Relaxed point defects in Ca3InP3 (Pnma)

Each is one defect in a periodic cell, named by the atoms that it adds and removes. Nearby atoms may have rearranged, and its site needn't be the most stable one. Unless it was free, the lattice is the bulk crystal's, which may come from another functional.

One P vacancy (Ca36In12P35, charge +3), relaxed in r2SCAN:
83
Lattice="12.0611 0 0 0 12.4352 0 0 0 13.5126" pbc="T T T"
Ca 4.183 1.035 0.098
Ca 7.818 3.282 0.101
Ca 4.144 5.205 0.087
Ca 4.145 9.302 0.085
Ca 7.818 11.219 0.102
Ca 0.789 1.035 1.362
Ca 0.813 5.192 1.433
Ca 0.812 9.318 1.435
P 10.778 3.1 1.495
P 10.821 7.253 1.531
P 10.775 11.405 1.493
P 6.691 1.036 1.732
P 2.975 3.103 1.734
P 2.977 11.399 1.734
P 6.654 5.2 1.849
P 2.966 7.254 1.756
P 6.653 9.304 1.853
In 5.411 3.091 2.667
In 5.377 7.252 2.704
In 5.412 11.417 2.668
Ca 9.273 1.037 2.882
Ca 9.318 5.198 2.884
Ca 9.318 9.311 2.882
Ca 3.244 1.036 3.893
Ca 3.267 5.164 3.917
Ca 3.268 9.339 3.917
In 11.444 3.086 4.053
In 11.466 7.252 4.056
In 11.444 11.421 4.051
P 0.62 5.159 4.936
P 0.619 9.344 4.932
P 0.636 1.035 4.993
P 9.037 7.255 5.026
P 9.034 3.097 5.06
P 9.034 11.404 5.059
P 4.82 3.088 5.172
P 4.782 7.251 5.212
P 4.818 11.415 5.171
Ca 6.855 5.202 5.299
Ca 6.852 9.308 5.297
Ca 6.865 1.034 5.394
Ca 10.292 1.035 6.699
Ca 10.247 5.201 6.67
Ca 10.248 9.306 6.672
Ca 1.841 3.119 6.832
Ca 1.846 7.254 6.8
Ca 1.84 11.382 6.831
Ca 5.223 3.243 7.939
Ca 5.222 11.262 7.936
Ca 5.217 7.251 8.043
P 7.262 9.272 8.25
P 7.265 5.233 8.253
P 7.262 1.034 8.373
P 3.059 5.174 8.48
P 3.06 9.332 8.482
P 3.247 1.036 8.622
P 11.454 7.254 8.573
P 11.46 3.083 8.666
P 11.46 11.423 8.672
In 0.697 1.036 9.517
Ca 8.713 3.209 9.484
In 0.643 5.201 9.468
In 0.643 9.304 9.47
Ca 8.713 11.289 9.482
Ca 8.806 7.253 9.607
In 5.671 1.034 10.327
Ca 2.86 7.252 10.632
Ca 2.832 3.173 10.716
Ca 2.833 11.334 10.717
In 6.59 5.182 10.767
In 6.59 9.318 10.765
P 5.481 3.099 11.807
P 9.067 5.079 11.753
P 5.465 7.252 11.762
P 9.068 9.425 11.753
P 5.485 11.404 11.805
P 1.226 1.036 12.001
P 1.326 5.244 11.991
P 1.327 9.263 11.993
Ca 11.43 3.281 12.146
Ca 11.431 11.226 12.147
Ca 11.31 7.252 12.156
Ca 7.904 7.253 13.461

One P vacancy (Ca36In12P35, charge +1), relaxed in r2SCAN:
83
Lattice="12.0611 0 0 0 12.4352 0 0 0 13.5126" pbc="T T T"
Ca 4.203 1.035 0.045
Ca 7.791 3.213 0
Ca 7.791 11.288 0.001
Ca 4.18 5.168 0.059
Ca 4.178 9.332 0.058
Ca 0.79 1.038 1.345
Ca 0.809 5.188 1.405
Ca 0.811 9.321 1.408
P 10.78 3.101 1.485
P 10.811 7.254 1.517
P 10.78 11.405 1.485
P 6.661 1.036 1.735
P 2.986 3.096 1.728
P 2.975 7.251 1.729
P 2.987 11.407 1.728
P 6.642 5.18 1.82
P 6.643 9.324 1.82
In 5.416 3.083 2.713
In 5.393 7.252 2.691
In 5.416 11.424 2.712
Ca 9.257 1.037 2.859
Ca 9.289 5.188 2.857
Ca 9.289 9.32 2.858
Ca 3.236 1.035 3.912
Ca 3.265 5.162 3.905
Ca 3.267 9.339 3.905
In 11.428 3.091 4.031
In 11.444 7.253 4.038
In 11.427 11.416 4.033
P 0.609 5.166 4.916
P 0.61 9.338 4.913
P 0.597 1.035 4.955
P 9.009 3.111 5.017
P 9.013 7.253 5.011
P 9.008 11.394 5.018
P 4.794 3.088 5.232
P 4.776 7.249 5.201
P 4.794 11.413 5.231
Ca 6.822 5.173 5.374
Ca 6.82 9.329 5.371
Ca 6.851 1.036 5.455
Ca 10.199 1.036 6.707
Ca 10.234 5.194 6.656
Ca 10.233 9.313 6.656
Ca 1.843 3.107 6.818
Ca 1.842 7.255 6.804
Ca 1.843 11.398 6.818
Ca 5.2 7.252 8.072
Ca 5.245 3.065 8.194
Ca 5.244 11.442 8.191
P 7.234 5.216 8.276
P 7.232 9.29 8.273
P 7.352 1.036 8.364
P 3.028 1.037 8.484
P 3.053 5.175 8.481
P 3.054 9.333 8.481
P 11.428 3.121 8.596
P 11.439 7.255 8.56
P 11.428 11.385 8.599
In 0.608 1.035 9.437
In 0.638 5.194 9.449
In 0.639 9.312 9.449
Ca 8.755 3.217 9.492
Ca 8.754 11.284 9.491
Ca 8.783 7.253 9.593
Ca 2.785 3.093 10.661
Ca 2.823 7.253 10.651
Ca 2.788 11.414 10.661
In 6.6 5.177 10.804
In 6.6 9.324 10.804
In 7.046 1.034 11.06
P 5.437 3.074 11.672
P 5.436 7.251 11.75
P 5.442 11.429 11.672
P 9.069 5.13 11.762
P 9.068 9.372 11.762
P 1.151 1.036 11.957
P 1.288 5.204 11.977
P 1.29 9.301 11.979
Ca 11.344 3.243 12.127
Ca 11.285 7.254 12.13
Ca 11.346 11.267 12.128
Ca 7.887 7.252 13.452

One P vacancy (Ca36In12P35, charge -1), relaxed in r2SCAN:
83
Lattice="12.0611 0 0 0 12.4352 0 0 0 13.5126" pbc="T T T"
Ca 4.208 1.033 0.011
Ca 4.186 9.341 0.048
Ca 4.193 5.157 0.051
Ca 0.786 1.037 1.339
Ca 0.8 5.17 1.373
Ca 0.805 9.319 1.398
P 10.772 3.065 1.459
P 10.819 7.242 1.527
P 10.797 11.405 1.505
P 2.977 3.096 1.735
P 2.983 7.247 1.738
P 2.98 11.403 1.735
P 6.664 1.038 1.752
P 6.658 5.162 1.801
P 6.652 9.336 1.806
In 5.412 3.09 2.698
In 5.421 7.247 2.682
In 5.415 11.419 2.697
Ca 9.281 1.042 2.838
Ca 9.302 5.167 2.854
Ca 9.295 9.323 2.852
Ca 3.234 1.031 3.916
Ca 3.256 5.179 3.911
Ca 3.272 9.33 3.905
In 11.471 3.116 4.015
In 11.445 11.407 4.038
In 11.457 7.253 4.06
P 0.628 9.324 4.935
P 0.599 1.033 4.981
P 9.022 3.113 5.02
P 0.625 5.207 4.987
P 9.021 7.254 5.014
P 9.012 11.393 5.019
P 4.789 3.095 5.227
P 4.799 7.25 5.204
P 4.795 11.408 5.227
Ca 6.856 1.038 5.445
Ca 6.834 5.165 5.375
Ca 6.832 9.337 5.376
Ca 10.193 1.039 6.712
Ca 10.233 5.192 6.68
Ca 10.227 9.321 6.683
Ca 1.841 3.106 6.823
Ca 1.839 7.261 6.82
Ca 1.838 11.397 6.828
Ca 5.226 7.253 8.089
Ca 5.247 3.067 8.209
Ca 5.243 11.445 8.213
P 7.262 5.198 8.282
P 7.259 9.318 8.285
P 7.332 1.039 8.357
P 3.025 1.039 8.477
P 3.055 5.186 8.486
P 3.056 9.321 8.482
P 11.439 3.125 8.579
P 11.429 7.256 8.573
P 11.425 11.384 8.6
In 0.634 5.195 9.448
In 0.594 1.038 9.465
In 0.627 9.312 9.45
Ca 8.771 3.159 9.574
Ca 8.781 7.258 9.613
Ca 8.762 11.355 9.584
Ca 2.783 3.105 10.652
Ca 2.815 7.261 10.676
Ca 2.761 11.389 10.655
In 6.613 5.187 10.811
In 6.605 9.319 10.821
In 6.933 1.019 11.098
P 5.391 3.135 11.662
P 5.439 7.247 11.747
P 5.341 11.345 11.669
P 9.072 5.162 11.758
P 9.077 9.37 11.779
P 1.252 1.043 11.974
P 1.26 5.198 11.974
P 1.245 9.309 11.981
Ca 11.319 3.167 12.09
Ca 11.26 7.256 12.127
Ca 11.318 11.358 12.126
Ca 7.845 3.127 13.439
Ca 7.801 11.376 13.446
Ca 7.893 7.257 13.453

One P vacancy (Ca36In12P35, atomic moments summing to 0.3 μB), loosely relaxed in r2SCAN:
83
Lattice="12.0611 0 0 0 12.4352 0 0 0 13.5126" pbc="T T T"
Ca 4.197 1.031 0.016
Ca 4.181 5.161 0.046
Ca 4.178 9.337 0.043
Ca 0.789 1.033 1.335
Ca 0.808 5.187 1.385
Ca 0.806 9.318 1.395
P 10.792 3.094 1.49
P 10.81 7.249 1.516
P 10.791 11.403 1.492
P 6.658 1.036 1.73
P 2.98 3.093 1.727
P 2.98 7.251 1.729
P 2.982 11.404 1.728
P 6.649 5.165 1.795
P 6.648 9.333 1.8
In 5.413 3.084 2.702
In 5.409 7.249 2.677
In 5.415 11.421 2.703
Ca 9.265 1.036 2.843
Ca 9.287 5.178 2.846
Ca 9.288 9.325 2.845
Ca 3.235 1.033 3.91
Ca 3.264 5.166 3.899
Ca 3.267 9.335 3.899
In 11.435 3.096 4.032
In 11.445 7.251 4.039
In 11.431 11.412 4.032
P 0.614 5.174 4.932
P 0.613 9.332 4.919
P 0.598 1.034 4.964
P 9.007 3.11 5.011
P 9.016 7.253 5.008
P 9.007 11.39 5.012
P 4.793 3.09 5.226
P 4.784 7.247 5.194
P 4.793 11.408 5.226
Ca 6.825 5.171 5.376
Ca 6.823 9.33 5.375
Ca 6.848 1.033 5.456
Ca 10.19 1.035 6.707
Ca 10.229 5.186 6.667
Ca 10.227 9.319 6.669
Ca 1.843 3.105 6.821
Ca 1.835 7.253 6.806
Ca 1.84 11.398 6.821
Ca 5.218 7.25 8.075
Ca 5.244 3.059 8.207
Ca 5.241 11.448 8.205
P 7.254 5.192 8.279
P 7.248 9.314 8.279
P 7.34 1.037 8.356
P 3.017 1.036 8.475
P 3.053 5.183 8.475
P 3.052 9.321 8.471
P 11.434 3.122 8.567
P 11.433 7.253 8.556
P 11.432 11.383 8.578
In 0.631 5.189 9.442
In 0.63 9.311 9.441
In 0.588 1.036 9.458
Ca 8.776 3.165 9.558
Ca 8.781 7.253 9.593
Ca 8.77 11.337 9.553
Ca 2.776 3.099 10.647
Ca 2.767 11.399 10.648
Ca 2.81 7.254 10.657
In 6.608 5.18 10.805
In 6.602 9.321 10.808
In 6.958 1.023 11.077
P 5.392 3.119 11.66
P 5.432 7.248 11.738
P 5.37 11.371 11.665
P 9.074 5.148 11.759
P 9.073 9.366 11.765
P 1.232 1.038 11.965
P 1.263 5.194 11.969
P 1.259 9.309 11.972
Ca 11.325 3.167 12.105
Ca 11.274 7.253 12.124
Ca 11.325 11.343 12.113
Ca 7.817 3.155 13.445
Ca 7.883 7.253 13.444
Ca 7.799 11.342 13.451

One P vacancy (Ca36In12P35, charge +2, atomic moments summing to 0.3 μB), relaxed in r2SCAN:
83
Lattice="12.0611 0 0 0 12.4352 0 0 0 13.5126" pbc="T T T"
Ca 7.804 3.245 0.039
Ca 7.804 11.261 0.039
Ca 4.174 1.036 0.082
Ca 4.154 5.189 0.084
Ca 4.154 9.316 0.082
Ca 0.778 1.036 1.36
Ca 0.803 5.193 1.429
Ca 0.802 9.318 1.429
P 10.769 3.104 1.481
P 10.803 7.253 1.518
P 10.765 11.403 1.481
P 6.671 1.037 1.729
P 2.977 3.099 1.739
P 2.97 7.254 1.748
P 2.979 11.404 1.738
P 6.643 5.187 1.827
P 6.643 9.317 1.827
In 5.413 3.088 2.698
In 5.391 7.253 2.702
In 5.415 11.42 2.698
Ca 9.264 1.037 2.865
Ca 9.291 5.192 2.872
Ca 9.291 9.315 2.872
Ca 3.236 1.035 3.91
Ca 3.267 5.164 3.915
Ca 3.267 9.34 3.914
In 11.425 3.09 4.033
In 11.446 7.252 4.041
In 11.425 11.418 4.033
P 0.61 5.162 4.911
P 0.609 9.341 4.907
P 0.601 1.036 4.951
P 9.01 3.105 5.034
P 9.018 7.254 5.02
P 9.01 11.399 5.034
P 4.806 3.086 5.214
P 4.777 7.25 5.207
P 4.806 11.417 5.214
Ca 6.854 1.036 5.403
Ca 6.831 5.182 5.356
Ca 6.829 9.321 5.356
Ca 10.236 1.036 6.698
Ca 10.248 5.195 6.652
Ca 10.247 9.31 6.655
Ca 1.839 3.104 6.819
Ca 1.846 7.254 6.798
Ca 1.837 11.399 6.817
Ca 5.211 3.11 8.103
Ca 5.203 7.251 8.057
Ca 5.214 11.387 8.102
P 7.234 5.213 8.271
P 7.235 9.289 8.27
P 7.347 1.035 8.379
P 3.055 1.033 8.495
P 3.062 5.174 8.477
P 3.062 9.332 8.477
P 11.437 3.117 8.607
P 11.456 7.253 8.564
P 11.438 11.389 8.612
In 0.626 1.035 9.447
Ca 8.766 3.241 9.49
In 0.649 5.194 9.455
In 0.65 9.31 9.455
Ca 8.765 11.261 9.488
Ca 8.801 7.251 9.581
Ca 2.841 7.253 10.641
Ca 2.797 3.097 10.66
Ca 2.798 11.407 10.661
In 6.657 1.034 10.847
In 6.609 5.195 10.793
In 6.61 9.307 10.793
P 5.444 3.103 11.734
P 5.447 11.401 11.733
P 9.074 5.115 11.759
P 5.446 7.252 11.77
P 9.074 9.39 11.76
P 1.172 1.037 11.967
P 1.317 5.215 11.984
P 1.318 9.292 11.985
Ca 11.389 3.264 12.136
Ca 11.307 7.254 12.137
Ca 11.39 11.247 12.137
Ca 7.904 7.252 13.463
